Relaxed surfaces of ErOsIr (Imma)

Miller indices refer to the conventional cell with roughly a = 5.3 Å, b = 5.3 Å, c = 7.5 Å. A slab's termination, or an adsorbate's site, needn't be the most stable one. Unless it was free, the lattice is the bulk crystal's, which may come from another functional.

A (121) slab (20 Er, 20 Ir and 20 Os atoms), relaxed in r2SCAN:
60
Lattice="9.3193 0 0 -2.9173 10.2719 0 0 0 26.2979" pbc="T T F"
Ir -1.531 6.655 7.965
Er 3.072 7.818 8.415
Er 4.689 2.762 8.462
Os 7.028 0.903 8.837
Os 5.604 5.941 8.845
Ir 2.292 0.886 8.904
Os 1.613 3.278 8.914
Er 7.986 3.776 8.869
Ir 0.868 5.988 8.865
Os 0.108 8.486 8.861
Er 6.443 8.932 8.967
Ir 3.253 5.097 9.614
Ir 1.819 10.215 9.681
Er 0.059 1.34 10.726
Er -1.409 6.477 10.733
Os 6.305 1.862 10.901
Ir 5.606 4.351 10.892
Os 4.809 6.982 10.879
Ir 4.036 9.434 10.866
Os 0.89 4.308 10.97
Os -0.526 9.481 10.988
Er 3.192 2.214 11.245
Er 1.693 7.333 11.269
Ir 7.885 3.667 11.996
Ir 6.433 8.759 12.032
Er 3.356 5.027 12.785
Er 1.871 10.153 12.828
Os 1.654 0.308 13.149
Os 0.195 5.444 13.149
Ir -0.589 7.995 13.144
Os 4.126 8.053 13.14
Os 5.584 2.835 13.158
Ir 0.98 2.893 13.154
Er 7.839 0.736 13.47
Er 6.354 5.862 13.513
Ir 3.277 2.13 14.266
Ir 1.826 7.222 14.302
Er 8.017 3.555 15.029
Er 6.518 8.674 15.052
Os 0.917 1.407 15.31
Os -0.5 6.581 15.328
Ir 5.674 1.454 15.432
Os 4.902 3.906 15.418
Ir 4.104 6.537 15.406
Os 3.405 9.026 15.397
Er 1.8 4.412 15.564
Er 0.332 9.548 15.572
Ir 7.891 0.673 16.616
Ir 6.458 5.792 16.684
Er 3.267 1.956 17.331
Os 0.283 2.403 17.436
Ir -0.477 4.901 17.433
Er 1.724 7.112 17.429
Os -1.222 7.61 17.384
Ir -1.901 10.002 17.394
Os 4.107 4.948 17.453
Os 2.682 9.986 17.461
Er 5.021 8.127 17.836
Er 6.638 3.07 17.882
Ir 1.922 4.233 18.333
